Relaxed structures from a DFT study of Ti on Ta's site in Ta (Im-3m)

They can include metastable forms and reference structures, such as a clean host or a free molecule. Learned potentials proposed many of the starting structures, and made any amorphous part.

A periodic cell (Ta215Ti), relaxed in r2SCAN:
216
Lattice="-9.9163 9.9163 9.9163 9.9163 -9.9163 9.9163 9.9163 9.9163 -9.9163" pbc="T T T"
Ta 8.26 8.26 -8.26
Ta 6.61 6.61 -6.61
Ta 9.916 6.611 -6.611
Ta 6.611 9.916 -6.611
Ta 4.958 4.958 -4.958
Ta 8.265 4.959 -4.959
Ta 11.568 4.959 -4.959
Ta 4.959 8.265 -4.959
Ta 8.265 8.265 -4.961
Ta 4.959 11.568 -4.959
Ta 3.306 3.306 -3.306
Ta 6.61 3.305 -3.305
Ta 9.916 3.305 -3.305
Ta 13.223 3.305 -3.305
Ta 3.305 6.61 -3.305
Ta 6.611 6.611 -3.306
Ta 9.916 6.611 -3.306
Ta 3.305 9.916 -3.305
Ta 6.611 9.916 -3.306
Ta 3.305 13.223 -3.305
Ta 1.656 1.656 -1.656
Ta 4.955 1.651 -1.651
Ta 8.262 1.653 -1.653
Ta 11.57 1.653 -1.653
Ta 14.877 1.651 -1.651
Ta 1.651 4.955 -1.651
Ta 4.958 4.958 -1.652
Ta 8.264 4.958 -1.653
Ta 11.569 4.958 -1.653
Ta 1.653 8.262 -1.653
Ta 4.958 8.264 -1.653
Ta 8.264 8.264 -1.654
Ta 1.653 11.57 -1.653
Ta 4.958 11.569 -1.653
Ta 1.651 14.877 -1.651
Ti 0 0 0
Ta 3.289 0 0
Ta 6.614 0 0
Ta 9.916 0 0
Ta 13.219 0 0
Ta 16.544 0 0
Ta 0 3.289 0
Ta 3.305 3.305 0
Ta 6.61 3.305 0
Ta 9.916 3.305 0
Ta 13.222 3.305 0
Ta 0 6.614 0
Ta 3.305 6.61 0
Ta 6.611 6.611 0
Ta 9.916 6.611 0
Ta 0 9.916 0
Ta 3.305 9.916 0
Ta 6.611 9.916 0
Ta 0 13.219 0
Ta 3.305 13.222 0
Ta 0 16.544 0
Ta 1.656 -1.656 1.656
Ta 4.955 -1.651 1.651
Ta 8.262 -1.653 1.653
Ta 11.57 -1.653 1.653
Ta 14.877 -1.651 1.651
Ta -1.656 1.656 1.656
Ta 1.656 1.656 1.656
Ta 4.955 1.651 1.651
Ta 8.262 1.653 1.653
Ta 11.57 1.653 1.653
Ta 14.877 1.651 1.651
Ta -1.651 4.955 1.651
Ta 1.651 4.955 1.651
Ta 4.958 4.958 1.652
Ta 8.264 4.958 1.653
Ta 11.569 4.958 1.653
Ta -1.653 8.262 1.653
Ta 1.653 8.262 1.653
Ta 4.958 8.264 1.653
Ta 8.264 8.264 1.654
Ta -1.653 11.57 1.653
Ta 1.653 11.57 1.653
Ta 4.958 11.569 1.653
Ta -1.651 14.877 1.651
Ta 1.651 14.877 1.651
Ta 3.306 -3.306 3.306
Ta 6.61 -3.305 3.305
Ta 9.916 -3.305 3.305
Ta 13.223 -3.305 3.305
Ta 0 0 3.289
Ta 3.305 0 3.305
Ta 6.61 0 3.305
Ta 9.916 0 3.305
Ta 13.222 0 3.305
Ta -3.306 3.306 3.306
Ta 0 3.305 3.305
Ta 3.306 3.306 3.306
Ta 6.61 3.305 3.305
Ta 9.916 3.305 3.305
Ta 13.223 3.305 3.305
Ta -3.305 6.61 3.305
Ta 0 6.61 3.305
Ta 3.305 6.61 3.305
Ta 6.611 6.611 3.306
Ta 9.916 6.611 3.306
Ta -3.305 9.916 3.305
Ta 0 9.916 3.305
Ta 3.305 9.916 3.305
Ta 6.611 9.916 3.306
Ta -3.305 13.223 3.305
Ta 0 13.222 3.305
Ta 3.305 13.223 3.305
Ta 4.958 -4.958 4.958
Ta 8.265 -4.959 4.959
Ta 11.568 -4.959 4.959
Ta 1.651 -1.651 4.955
Ta 4.958 -1.652 4.958
Ta 8.264 -1.653 4.958
Ta 11.569 -1.653 4.958
Ta -1.651 1.651 4.955
Ta 1.651 1.651 4.955
Ta 4.958 1.652 4.958
Ta 8.264 1.653 4.958
Ta 11.569 1.653 4.958
Ta -4.958 4.958 4.958
Ta -1.652 4.958 4.958
Ta 1.652 4.958 4.958
Ta 4.958 4.958 4.958
Ta 8.265 4.959 4.959
Ta 11.568 4.959 4.959
Ta -4.959 8.265 4.959
Ta -1.653 8.264 4.958
Ta 1.653 8.264 4.958
Ta 4.959 8.265 4.959
Ta 8.265 8.265 4.961
Ta -4.959 11.568 4.959
Ta -1.653 11.569 4.958
Ta 1.653 11.569 4.958
Ta 4.959 11.568 4.959
Ta 6.61 -6.61 6.61
Ta 9.916 -6.611 6.611
Ta 3.305 -3.305 6.61
Ta 6.611 -3.306 6.611
Ta 9.916 -3.306 6.611
Ta 0 0 6.614
Ta 3.305 0 6.61
Ta 6.611 0 6.611
Ta 9.916 0 6.611
Ta -3.305 3.305 6.61
Ta 0 3.305 6.61
Ta 3.305 3.305 6.61
Ta 6.611 3.306 6.611
Ta 9.916 3.306 6.611
Ta -6.61 6.61 6.61
Ta -3.306 6.611 6.611
Ta 0 6.611 6.611
Ta 3.306 6.611 6.611
Ta 6.61 6.61 6.61
Ta 9.916 6.611 6.611
Ta -6.611 9.916 6.611
Ta -3.306 9.916 6.611
Ta 0 9.916 6.611
Ta 3.306 9.916 6.611
Ta 6.611 9.916 6.611
Ta 8.26 -8.26 8.26
Ta 4.959 -4.959 8.265
Ta 8.265 -4.961 8.265
Ta 1.653 -1.653 8.262
Ta 4.958 -1.653 8.264
Ta 8.264 -1.654 8.264
Ta -1.653 1.653 8.262
Ta 1.653 1.653 8.262
Ta 4.958 1.653 8.264
Ta 8.264 1.654 8.264
Ta -4.959 4.959 8.265
Ta -1.653 4.958 8.264
Ta 1.653 4.958 8.264
Ta 4.959 4.959 8.265
Ta 8.265 4.961 8.265
Ta -8.26 8.26 8.26
Ta -4.961 8.265 8.265
Ta -1.654 8.264 8.264
Ta 1.654 8.264 8.264
Ta 4.961 8.265 8.265
Ta 8.26 8.26 8.26
Ta 6.611 -6.611 9.916
Ta 3.305 -3.305 9.916
Ta 6.611 -3.306 9.916
Ta 0 0 9.916
Ta 3.305 0 9.916
Ta 6.611 0 9.916
Ta -3.305 3.305 9.916
Ta 0 3.305 9.916
Ta 3.305 3.305 9.916
Ta 6.611 3.306 9.916
Ta -6.611 6.611 9.916
Ta -3.306 6.611 9.916
Ta 0 6.611 9.916
Ta 3.306 6.611 9.916
Ta 6.611 6.611 9.916
Ta 4.959 -4.959 11.568
Ta 1.653 -1.653 11.57
Ta 4.958 -1.653 11.569
Ta -1.653 1.653 11.57
Ta 1.653 1.653 11.57
Ta 4.958 1.653 11.569
Ta -4.959 4.959 11.568
Ta -1.653 4.958 11.569
Ta 1.653 4.958 11.569
Ta 4.959 4.959 11.568
Ta 3.305 -3.305 13.223
Ta 0 0 13.219
Ta 3.305 0 13.222
Ta -3.305 3.305 13.223
Ta 0 3.305 13.222
Ta 3.305 3.305 13.223
Ta 1.651 -1.651 14.877
Ta -1.651 1.651 14.877
Ta 1.651 1.651 14.877
Ta 0 0 16.544
